Relaxed point defects in SnNbO4 (Cm)

Each is one defect in a periodic cell, named by the atoms that it adds and removes. Nearby atoms may have rearranged, and its site needn't be the most stable one. Unless it was free, the lattice is the bulk crystal's, which may come from another functional.

Hf in place of one Nb atom (HfNb11O48Sn12, charge +1), loosely relaxed in r2SCAN:
72
Lattice="6.3296 -5.7474 6.2455 6.3296 5.7474 6.2455 -6.8898 -5.7474 6.2954" pbc="T T T"
O 1.163 -1.95 3.006
Sn -1.026 -1.908 3.179
Hf 1.776 -0.007 3.246
O 3.65 0.017 3.879
O 1.607 -3.746 5.173
O -0.998 -2.18 5.255
O 1.722 -0.057 5.275
O -3.252 -3.86 5.879
O 3.882 -1.955 5.932
O 3.868 1.947 5.931
Nb 3.507 -3.859 5.981
Sn -0.251 -0.026 6.104
Nb 3.61 -0.006 6.053
Sn 6.28 -5.747 6.332
Sn -0.166 -3.901 6.317
O -5.118 -5.75 7.449
O 5.093 -4.361 7.49
O 5.102 4.354 7.487
O -1.898 -2.098 7.554
O 4.879 0.003 7.566
O -2.319 -5.77 7.689
O 2.457 -3.767 7.651
O 2.315 0.013 7.664
O 0.814 -5.751 9.041
O 0.875 -1.951 9.205
Nb 1.484 -7.653 9.307
Nb 1.483 -3.848 9.314
O 7.494 -3.812 9.273
O 5.883 -1.913 9.305
Nb 8.076 -1.915 9.316
Nb 1.438 -0.001 9.302
O 5.877 1.899 9.337
Nb 8.074 1.904 9.317
Sn 5.303 -3.848 9.429
Sn -1.371 -1.899 9.436
O 7.489 -0.007 9.382
Sn -1.361 -5.75 9.465
Sn 5.193 -0.01 9.521
O -0.737 -7.681 9.678
O -0.733 -3.818 9.656
O 3.35 -7.669 10.029
O 5.901 -5.75 9.962
O 3.346 -3.837 10.029
O 9.905 -2.01 10.021
O 9.903 2.003 10.021
O 3.204 -0.01 10.168
O 1.393 -7.474 11.295
O 1.387 -4.044 11.297
O 1.033 0.021 11.312
O 7.939 -2.007 11.42
O -1.322 -9.903 11.473
O -1.142 -5.747 11.547
O 5.314 -3.543 11.498
O -1.317 -1.593 11.472
O 5.384 -0.024 11.552
O 9.724 -0.002 11.993
O 3.562 -5.75 12.135
O 3.014 -1.902 12.121
Nb 3.267 -7.689 12.246
Nb 3.269 -3.809 12.247
Nb 9.842 -1.898 12.225
Sn -0.441 -7.639 12.441
Nb 2.861 -0.006 12.382
Sn -0.434 -3.875 12.46
Sn 6.175 -1.864 12.575
O 4.422 -3.629 13.802
O 1.841 -7.549 13.852
O 1.838 -3.977 13.853
O 8.803 -1.985 13.899
O 5.605 -5.748 15.414
O 7.198 -3.796 15.442
Sn 4.959 -3.851 15.68

Hf in place of one Nb atom (HfNb11O48Sn12, atomic moments summing to 0.8 μB), loosely relaxed in r2SCAN:
72
Lattice="6.3296 -5.7474 6.2455 6.3296 5.7474 6.2455 -6.8898 -5.7474 6.2954" pbc="T T T"
O 1.119 -1.953 2.918
Hf 1.725 -0.003 3.079
Sn -1.097 -1.915 3.194
O 3.619 -0.019 3.776
O 1.648 0.043 5.134
O 1.464 -3.801 5.168
O -0.944 -2.015 5.234
O -2.799 -3.837 5.665
O 3.716 -1.941 5.842
O 3.837 1.929 5.785
Nb 3.526 -0.005 5.95
Nb 3.379 -3.841 6.095
Sn -0.455 -3.862 6.228
Sn -0.203 -0.014 6.19
Sn 6.339 -1.947 6.273
Sn -6.78 -5.718 6.354
O -1.65 -5.432 7.518
O 4.785 -0.021 7.495
O 4.723 3.931 7.539
O -4.252 -5.815 7.568
O 4.641 -3.918 7.583
O 2.066 -3.795 7.634
O -1.777 -2.258 7.555
O 2.217 0.05 7.583
O 7.449 -3.794 9.095
O 7.447 -0.017 9.227
O 0.88 -5.741 9.282
O 0.864 -1.912 9.259
Nb 8.044 -1.926 9.345
Nb 1.464 0.004 9.295
Nb 1.466 -7.671 9.353
Nb 1.457 -3.822 9.446
Sn 5.21 -0.006 9.412
O 5.843 1.908 9.377
Nb 8.031 1.919 9.358
O -0.726 -7.672 9.489
Sn -1.357 -5.735 9.46
Sn 5.239 -3.843 9.468
Sn -1.377 -1.904 9.469
O 5.849 -1.919 9.519
O 5.861 -5.755 9.657
O -0.705 -3.811 9.76
O 9.896 -1.926 10.024
O 3.268 -0.101 10.021
O 3.279 -7.579 10.054
O 3.292 -3.846 10.087
O 9.846 1.951 10.093
O 7.92 -2.016 11.347
O 1.318 -7.762 11.427
O 1.303 0.064 11.375
O 5.406 0.063 11.442
O -1.26 -9.686 11.545
O -1.204 -5.842 11.514
O 1.362 -3.788 11.465
O 5.384 -3.816 11.515
O -1.284 -1.697 11.514
O 9.786 0.01 12.036
O 3.506 -5.779 12.108
O 3.547 -1.898 12.091
Nb 3.176 -7.678 12.315
Nb 9.834 -1.897 12.261
Nb 3.166 0.002 12.286
Nb 3.233 -3.836 12.358
Sn -0.579 -3.842 12.485
Sn 6.067 -1.898 12.49
O 1.991 -7.571 13.887
O 1.906 -3.903 13.913
O 4.443 -3.788 13.859
O 8.502 -1.987 13.854
O 7.198 -3.832 15.498
O 5.595 -5.743 15.591
Sn 4.929 -3.84 15.77

Hf in place of one Nb atom (HfNb11O48Sn12, charge -1), loosely relaxed in r2SCAN:
72
Lattice="6.3296 -5.7474 6.2455 6.3296 5.7474 6.2455 -6.8898 -5.7474 6.2954" pbc="T T T"
Sn 0.01 -0.003 0.013
O 1.148 -1.918 2.947
Nb 1.732 0 3.089
Sn -1.094 -1.916 3.216
O 3.558 -0.003 3.763
O 1.591 -3.832 5.132
O 1.564 -0.001 5.098
O -0.971 -1.912 5.246
O 3.833 -1.98 5.742
O 3.837 1.974 5.742
O -2.897 -3.832 5.795
Hf 3.483 -0.004 6.017
Nb 3.473 -3.834 6.061
Sn -0.263 -3.841 6.261
Sn 6.286 -1.906 6.253
Sn -0.241 -0.002 6.259
Sn 6.284 1.9 6.251
O -4.388 -5.75 7.631
O -1.842 -5.747 7.556
O 4.732 -3.856 7.561
O 2.176 -3.828 7.619
O -1.87 -1.925 7.573
O 2.165 -0.004 7.636
O 4.794 -0.003 7.557
O 4.73 3.852 7.562
O 0.868 -5.748 9.226
O 7.478 -3.833 9.192
O 7.483 -0.002 9.21
O 0.867 -1.924 9.252
Nb 8.067 -1.914 9.338
Nb 8.067 1.913 9.338
Nb 1.446 -7.665 9.394
Nb 1.444 -3.831 9.394
Nb 1.454 -0.001 9.37
Sn 5.226 -0.001 9.447
O -0.733 -7.667 9.487
Sn -1.382 -5.747 9.473
O 5.871 -5.748 9.494
O -0.735 -3.828 9.489
Sn 5.234 -3.832 9.461
Sn -1.381 -1.909 9.487
O 5.887 -1.923 9.521
O 5.887 1.92 9.519
O 9.886 -1.898 10.023
O 9.886 1.894 10.023
O 3.283 -7.671 10.059
O 3.282 -3.828 10.06
O 3.279 -0.002 10.07
O 1.304 -7.649 11.404
O 1.304 -3.848 11.404
O 7.921 -1.924 11.377
O 1.303 -0.003 11.416
O -1.204 -9.619 11.502
O -1.189 -5.751 11.489
O 5.357 -3.842 11.491
O -1.204 -1.88 11.503
O 5.371 -0.001 11.477
O 3.422 -5.75 12.044
O 3.433 -1.919 12.042
O 10.114 -0.003 11.986
Nb 3.203 -7.664 12.317
Nb 3.203 -3.833 12.316
Nb 9.803 -1.92 12.307
Nb 3.193 0 12.31
Sn 6.066 -1.91 12.506
O 4.46 -3.822 13.818
O 1.918 -7.664 13.883
O 1.919 -3.84 13.884
O 8.504 -1.925 13.863
O 7.198 -3.826 15.498
O 5.61 -5.747 15.691
Sn 4.95 -3.837 15.731
